Relaxed structures from a DFT study of interstitial H near the interface of amorphous Al2O3 on β-Ga2O3(-201)

They can include metastable forms and reference structures, such as a clean host or a free molecule. Learned potentials proposed many of the starting structures, and made any amorphous part.

A periodic cell (Al96Ga120HO324, net moment 1 μB), relaxed in HSE06:
541
Lattice="10.9108 10.5813 0 -10.2616 10.5813 0 0 0 25.3893" pbc="T T T"
Al 0.46 9.938 0.024
Al 0.786 20.52 0.028
Ga -4.618 8.688 0.117
Ga 5.974 8.699 0.122
Ga 3.72 6.631 0.189
Ga 3.995 17.245 0.217
Ga -0.712 2.256 0.355
Ga 1.671 4.248 0.428
Ga -2.426 10.73 0.423
Ga 8.16 10.735 0.424
Ga -0.387 12.835 0.355
Ga 2.01 14.819 0.441
O -5.143 6.948 0.771
O 5.463 6.984 0.829
O 3.696 15.441 0.816
O 3.348 4.85 0.857
O -2.979 9.079 1.023
O 7.612 9.088 1.031
O 0.984 2.676 1.075
O 0.381 5.52 1.075
O -5.823 9.955 1.104
O 4.765 9.966 1.104
O 1.312 13.249 1.076
O 0.723 16.098 1.07
O -2.204 6.138 1.167
O -0.666 11.049 1.173
O 9.92 11.053 1.174
O -6.379 12.489 1.242
O 4.207 12.496 1.24
O -4.056 14.601 1.162
O 6.529 14.601 1.159
O -1.866 16.719 1.174
O 2.634 7.67 1.269
O -0.092 8.492 1.31
O -8.74 10.431 1.32
O 1.849 10.422 1.314
O -3.611 12.018 1.261
O 6.977 12.022 1.262
O 2.935 18.276 1.293
O 0.227 19.078 1.318
O -1.772 3.39 1.414
O -1.445 13.968 1.418
Ga -4.135 5.894 2.011
Ga -3.801 16.476 2.035
Ga 3.221 9.264 2.145
Ga -5.928 14.343 2.096
Ga 4.662 14.348 2.081
Ga 1.053 7.184 2.229
Ga -1.895 8.027 2.183
Ga -7.372 9.281 2.166
Ga -8.189 12.189 2.23
Ga 2.402 12.182 2.231
Ga -1.57 18.616 2.189
Ga 1.364 17.775 2.254
Ga -5.195 11.376 2.417
Ga 5.39 11.38 2.418
Ga -1.206 4.952 2.478
Ga -2.993 13.485 2.48
Ga 7.594 13.487 2.479
Ga -0.88 15.532 2.481
Ga 0.263 10.105 2.623
Ga 0.583 20.695 2.628
O 4.939 5.314 3.126
O -3.473 7.37 3.142
O 5.259 15.9 3.113
O 2.76 3.206 3.171
O 7.128 7.371 3.163
O 3.083 13.8 3.153
O -0.693 6.72 3.259
O -6.946 10.968 3.3
O 3.64 10.972 3.297
O -4.756 13.108 3.336
O 5.829 13.111 3.336
O -0.363 17.3 3.266
O -2.919 4.64 3.362
O 2.074 6.031 3.431
O -6.298 8.189 3.419
O 4.289 8.191 3.421
O 1.491 8.827 3.403
O -1.33 9.456 3.442
O 9.256 9.461 3.449
O -2.595 15.223 3.363
O 2.4 16.614 3.432
O 1.809 19.418 3.415
O 0.62 1.085 3.479
O -4.129 10.258 3.508
O 6.455 10.261 3.509
O 0.946 11.66 3.476
O -0.064 3.932 3.571
O -1.937 12.35 3.6
O 8.649 12.352 3.601
O 0.262 14.51 3.571
Ga 3.784 6.5 3.954
Ga -4.6 8.54 4.013
Ga 5.987 8.542 4.015
Ga 4.11 17.08 3.957
Ga 1.658 4.36 4.07
Ga -0.253 12.846 4.148
Ga 1.984 14.942 4.07
Ga -0.58 2.27 4.151
Ga -2.467 10.686 4.154
Ga 8.117 10.69 4.158
Ga -0.823 6.879 5.132
Ga -0.499 17.461 5.138
Ga -3.019 4.766 5.211
Ga 1.39 8.95 5.245
Ga -7.062 11.1 5.158
Ga 3.525 11.099 5.155
Ga -4.877 13.226 5.197
Ga 5.709 13.227 5.196
Ga -2.695 15.348 5.214
Ga 1.712 19.534 5.256
O -1.314 5.205 5.725
O 0.858 7.276 5.738
O -7.512 9.43 5.748
O 3.073 9.43 5.746
O -5.361 11.538 5.713
O 5.225 11.539 5.714
O -3.181 13.661 5.748
O -0.989 15.786 5.725
O 1.183 17.858 5.741
O 7.405 13.662 5.75
O 1.504 4.484 5.936
O 3.676 6.601 5.864
O -4.715 8.704 5.897
O 5.871 8.706 5.899
O 1.828 15.065 5.935
O 4.001 17.182 5.865
O -0.708 2.388 6
O -4.166 5.955 5.959
O -1.966 8.05 5.956
O 0.219 10.159 5.989
O -2.567 10.835 5.995
O 8.018 10.837 5.998
O -8.19 12.289 5.978
O 2.397 12.29 5.974
O -0.382 12.967 5.997
O -6.026 14.416 5.955
O 4.56 14.417 5.953
O -3.841 16.537 5.961
O -1.641 18.632 5.962
O 0.541 20.743 5.996
Ga 4.858 5.382 6.948
Ga -6.481 8.351 6.942
Ga 4.105 8.351 6.941
Ga 5.183 15.963 6.947
Ga 0.509 1.135 6.991
Ga 2.685 3.251 6.978
Ga -0.292 4.143 6.989
Ga 1.906 6.232 6.957
Ga -3.526 7.489 6.96
Ga 7.059 7.49 6.963
Ga -1.346 9.586 6.987
Ga 9.238 9.588 6.992
Ga -4.325 10.482 6.974
Ga 6.26 10.483 6.976
Ga 0.835 11.713 6.986
Ga -2.15 12.608 7.014
Ga 8.435 12.609 7.017
Ga 3.01 13.832 6.977
Ga 0.034 14.723 6.989
Ga 2.231 16.813 6.959
O 2.528 7.784 7.948
O 2.853 18.365 7.949
O 0.921 2.904 7.998
O -1.855 3.578 8.007
O 3.109 5.026 7.99
O 0.35 5.664 7.997
O -5.306 7.127 7.978
O 5.28 7.128 7.979
O -3.124 9.231 7.992
O 7.462 9.232 7.994
O -5.869 9.896 7.971
O 4.716 9.896 7.971
O -0.942 11.36 8.005
O 9.643 11.362 8.008
O -3.714 12.03 7.997
O 6.87 12.031 7.999
O 1.246 13.485 7.996
O -1.53 14.158 8.005
O 3.434 15.608 7.99
O 0.674 16.245 7.998
O -2.496 6.424 8.22
O -0.31 8.523 8.223
O -8.713 10.644 8.223
O 1.872 10.645 8.221
O -6.533 12.771 8.214
O 4.053 12.771 8.213
O -4.363 14.901 8.217
O 6.222 14.901 8.217
O -2.171 17.005 8.221
O 0.015 19.104 8.226
Ga -3.006 4.763 8.805
Ga -0.803 6.849 8.793
Ga 1.387 8.961 8.773
Ga -7.017 11.087 8.764
Ga 3.568 11.088 8.763
Ga -4.853 13.228 8.791
Ga 5.732 13.228 8.792
Ga -2.681 15.344 8.805
Ga -0.478 17.43 8.795
Ga 1.712 19.542 8.775
Ga -5.407 7.25 9.846
Ga 5.179 7.25 9.847
Ga 0.797 3.04 9.858
Ga 2.989 5.149 9.861
Ga -3.23 9.359 9.856
Ga 7.356 9.359 9.858
Ga -1.058 11.488 9.863
Ga 9.528 11.488 9.866
Ga 1.122 13.622 9.856
Ga 3.313 15.73 9.861
O 0.314 1.354 10.405
O 2.498 3.466 10.403
O 4.68 5.583 10.431
O -3.717 7.682 10.42
O 6.869 7.681 10.422
O -1.541 9.805 10.412
O 9.045 9.805 10.414
O 0.638 11.936 10.404
O 2.822 14.048 10.402
O 5.005 16.165 10.431
O -0.361 4.232 10.638
O -6.57 8.432 10.626
O 4.016 8.432 10.626
O 1.265 9.085 10.633
O -4.39 10.565 10.618
O 6.196 10.565 10.619
O -7.13 11.213 10.625
O 3.455 11.213 10.624
O -2.214 12.686 10.639
O 8.371 12.686 10.641
O -0.036 14.813 10.638
O 1.59 19.666 10.634
O -3.105 4.888 10.673
O 1.838 6.332 10.672
O -0.909 6.986 10.66
O -4.958 13.347 10.655
O 5.627 13.348 10.656
O -2.78 15.469 10.673
O 2.163 16.914 10.673
O -0.584 17.566 10.661
Ga -5.938 9.98 11.625
Ga 4.647 9.981 11.625
Ga -8.903 10.858 11.628
Ga 1.683 10.859 11.627
Ga -3.775 12.105 11.647
Ga 6.811 12.106 11.648
Ga -1.914 3.653 11.658
Ga 0.264 5.762 11.685
Ga -2.691 6.63 11.711
Ga 2.462 7.87 11.664
Ga -0.496 8.734 11.665
Ga -6.724 12.99 11.663
Ga 3.862 12.99 11.663
Ga -1.589 14.234 11.658
Ga -4.557 15.109 11.71
Ga 6.028 15.109 11.711
Ga 0.589 16.343 11.686
Ga -2.366 17.211 11.712
Ga 2.787 18.451 11.665
Ga -0.172 19.314 11.667
O 0.119 10.291 12.619
O -8.276 12.393 12.63
O 2.31 12.393 12.63
O 0.444 20.872 12.62
O -4.262 6.071 12.698
O -2.06 8.179 12.656
O -7.708 9.61 12.668
O 2.878 9.61 12.667
O -5.527 11.754 12.716
O 5.059 11.754 12.716
O -3.329 13.88 12.738
O 7.257 13.88 12.738
O -6.134 14.542 12.658
O 4.452 14.542 12.657
O -3.937 16.651 12.698
O -1.736 18.76 12.658
O -0.871 2.58 12.837
O -1.464 5.418 12.773
O 0.685 7.539 12.786
O -4.902 8.914 12.838
O 5.684 8.913 12.838
O -2.739 11.029 12.842
O 7.846 11.029 12.842
O -0.546 13.162 12.838
O -1.139 15.998 12.774
O 1.01 18.12 12.787
O 1.3 4.678 12.858
O 1.625 15.26 12.858
O 3.466 6.845 12.955
O 3.791 17.426 12.956
Ga -1.041 11.483 13.35
Ga 9.544 11.483 13.349
Ga 0.824 3 13.39
Ga -3.218 9.354 13.415
Ga 7.368 9.353 13.416
Ga 1.148 13.581 13.391
Ga 2.968 5.15 13.456
Ga -5.422 7.273 13.464
Ga 5.164 7.272 13.465
Ga 3.293 15.731 13.457
Al -7.792 9.731 14.436
Al 2.794 9.733 14.436
Al -5.592 11.79 14.52
Al 4.995 11.79 14.52
Al -3.372 13.96 14.535
Al 7.215 13.96 14.536
Al -1.442 5.495 14.595
Al 0.561 7.646 14.6
Al -1.117 16.074 14.597
Al 0.885 18.225 14.601
O -6.136 10.153 14.94
O 4.45 10.152 14.94
O -3.964 12.34 15
O 6.622 12.34 14.999
O -2.038 3.876 15.073
O 0.192 5.978 15.116
O -8.964 10.823 15.145
O 1.622 10.824 15.145
O -1.714 14.456 15.076
O 0.516 16.558 15.117
O 0.739 2.904 15.216
O 2.162 8.24 15.158
O -1.174 11.562 15.186
O 9.412 11.561 15.186
O 1.064 13.486 15.218
O -4.591 15.108 15.213
O 5.995 15.108 15.211
O 2.486 18.82 15.159
O 2.88 5.039 15.264
O -2.566 6.675 15.316
O -5.239 7.373 15.309
O 5.348 7.373 15.31
O -3.318 9.492 15.256
O 7.268 9.49 15.257
O 3.205 15.621 15.264
O -2.241 17.256 15.318
O -0.6 8.758 15.402
O -6.733 12.887 15.364
O 3.853 12.887 15.362
O -0.275 19.338 15.403
Al -4.146 6.068 15.915
Al -3.82 16.65 15.917
Al -8.406 12.289 16.007
Al 2.181 12.29 16.008
Al -2.952 11.255 16.113
Al 7.634 11.257 16.114
Al -6.2 14.478 16.105
Al 4.387 14.477 16.105
Al -0.94 2.731 16.208
Al -5.018 9.054 16.164
Al 5.568 9.054 16.165
Al -0.086 10.357 16.174
Al 10.5 10.357 16.173
Al -0.614 13.312 16.21
Al 1.367 5.163 16.448
Al -2.127 8.297 16.428
Al 8.459 8.297 16.429
Al 1.692 15.742 16.449
Al 2.337 8.318 16.962
Al 2.66 18.898 16.962
O 0.109 1.373 17.121
O -4.621 10.707 17.058
O 5.966 10.707 17.057
O 0.434 11.954 17.122
O -2.288 12.839 17.064
O 8.298 12.843 17.058
O -0.094 4.172 17.181
O -1.867 10.209 17.237
O 8.718 10.209 17.238
O 0.229 14.753 17.184
O 1.503 6.791 17.345
O -3.834 8.084 17.339
O 6.752 8.082 17.34
O -6.639 9.046 17.253
O 3.948 9.046 17.254
O 1.827 17.371 17.346
O 2.662 4.192 17.435
O -3.661 5.253 17.392
O 2.986 14.769 17.434
O -3.334 15.833 17.393
O 1.037 9.461 17.453
O -7.66 11.612 17.545
O 2.928 11.611 17.545
O 1.361 20.041 17.453
O -1.28 7.195 17.706
O -5.167 14.105 17.671
O 5.42 14.102 17.669
O -0.954 17.777 17.708
Al -6.172 10.716 17.91
Al 4.416 10.717 17.912
Al -3.287 13.988 18.079
Al 7.299 13.986 18.08
Al -9.187 11.009 18.284
Al 1.401 11.009 18.284
Al -2.385 5.95 18.359
Al -2.058 16.531 18.361
Al 3.816 4.123 18.73
Al 0.324 7.423 18.689
Al 4.14 14.7 18.73
Al 0.65 18.002 18.691
Al -2.475 11.122 18.817
Al 8.112 11.116 18.819
Al -0.373 4.109 18.91
Al -0.047 14.689 18.913
O -2.124 4.26 18.969
O -1.799 14.841 18.972
Al -3.96 8.274 19.111
Al 6.625 8.271 19.113
O -3.643 12.504 19.167
O 6.947 12.497 19.162
O 0.11 5.747 19.553
O 2.101 7.907 19.627
O 0.434 16.329 19.558
O 2.427 18.488 19.627
O 4.174 5.567 19.672
O -3.111 6.807 19.721
O -5.666 8.342 19.709
O 4.921 8.341 19.713
O -3.045 9.636 19.704
O 7.543 9.631 19.707
O -5.901 11.023 19.661
O 4.689 11.022 19.662
O 4.495 16.144 19.67
O -2.786 17.386 19.723
O 0.45 2.875 19.856
O -0.287 8.588 19.919
O -1.132 11.271 19.896
O 9.455 11.266 19.896
O 0.778 13.459 19.862
O 0.039 19.166 19.923
O -9.106 10.759 19.953
O 1.479 10.76 19.954
O -6.783 13.524 20.001
O 3.804 13.521 20.002
Al 3.604 7.182 20.122
Al 3.931 17.758 20.118
Al -5.056 12.642 20.275
Al 5.537 12.646 20.278
Al 1.925 3.063 20.811
Al 1.226 9.108 20.842
Al -6.18 9.711 20.791
Al 4.414 9.714 20.796
Al 2.254 13.65 20.82
Al 1.552 19.688 20.843
Al -0.072 1.274 20.904
Al -1.532 9.607 20.863
Al 9.055 9.606 20.867
Al 0.255 11.858 20.904
O -4.476 14.298 20.988
O 6.127 14.297 20.975
Al 5.029 5.31 21.338
Al 0.315 5.82 21.301
Al 5.347 15.878 21.345
Al 0.642 16.4 21.306
Al -2.606 6.496 21.394
Al -2.278 17.08 21.397
O 1.659 4.656 21.656
O 1.982 15.24 21.669
O -1.355 5.235 21.834
O -6.499 6.863 21.8
O 4.084 6.86 21.806
O -7.678 9.427 21.763
O 2.912 9.428 21.763
O -1.03 15.818 21.838
O -1.947 8.032 21.917
O 0.006 10.242 21.917
O -1.618 18.612 21.925
O 0.334 20.822 21.919
O 1.562 1.827 21.953
O 0.893 7.319 21.999
O -4.86 12.049 21.971
O 5.725 12.052 21.973
O 1.883 12.41 21.956
O 1.222 17.897 22.004
O -4.184 6.24 22.076
O 6.403 6.243 22.076
O -5.054 9.319 22.081
O 5.543 9.316 22.081
O -1.098 2.208 22.243
O -0.778 12.79 22.244
O -2.447 10.536 22.331
O 8.142 10.539 22.33
Al 6.481 10.646 22.75
O 4.282 4.416 22.785
Al -5.111 7.646 22.822
Al 5.474 7.647 22.837
Al -4.109 10.641 22.75
Al -4.648 13.699 22.762
Al 5.925 13.712 22.763
O 4.606 14.988 22.768
Al -1.704 3.734 22.904
Al -1.377 14.317 22.907
Al 2.612 4.763 23.167
Al -1.003 11.226 23.216
Al 9.585 11.225 23.218
Al 2.965 15.343 23.168
O -3.401 3.693 23.494
O -3.077 14.275 23.495
Al -7.487 9.408 23.553
Al 3.094 9.418 23.555
Al 1.729 1.716 23.675
Al 0.952 7.373 23.73
Al -1.972 8.307 23.662
Al 2.051 12.306 23.679
Al 1.297 17.952 23.734
Al -1.64 18.882 23.671
O -3.679 7.977 23.981
O 6.914 7.969 23.992
O 2.055 3.402 24.145
O -7.214 11.112 24.099
O 3.368 11.12 24.102
O 2.37 13.995 24.148
H 4.679 5.534 24.201
O 2.121 6.106 24.217
O -0.746 7.051 24.239
O -6.326 8.158 24.183
O 4.267 8.191 24.189
O 2.516 16.717 24.213
O -0.402 17.627 24.244
O 1.516 8.95 24.255
O 1.849 19.531 24.263
O 0.234 1.025 24.36
O -0.847 4.158 24.41
O -1.175 9.731 24.404
O 9.415 9.729 24.405
O 0.556 11.61 24.36
O -4.996 12.996 24.407
O 5.59 12.996 24.408
O -0.525 14.737 24.414
O -4.402 10.498 24.501
O 6.192 10.501 24.502
O -2.005 12.254 24.686
O 8.585 12.254 24.684
Al -5.78 11.549 25.148
Al 4.808 11.552 25.147
Al 7.138 13.454 25.15
Al -3.448 13.452 25.155
Al -1.015 5.666 25.297
Al -0.68 16.245 25.303
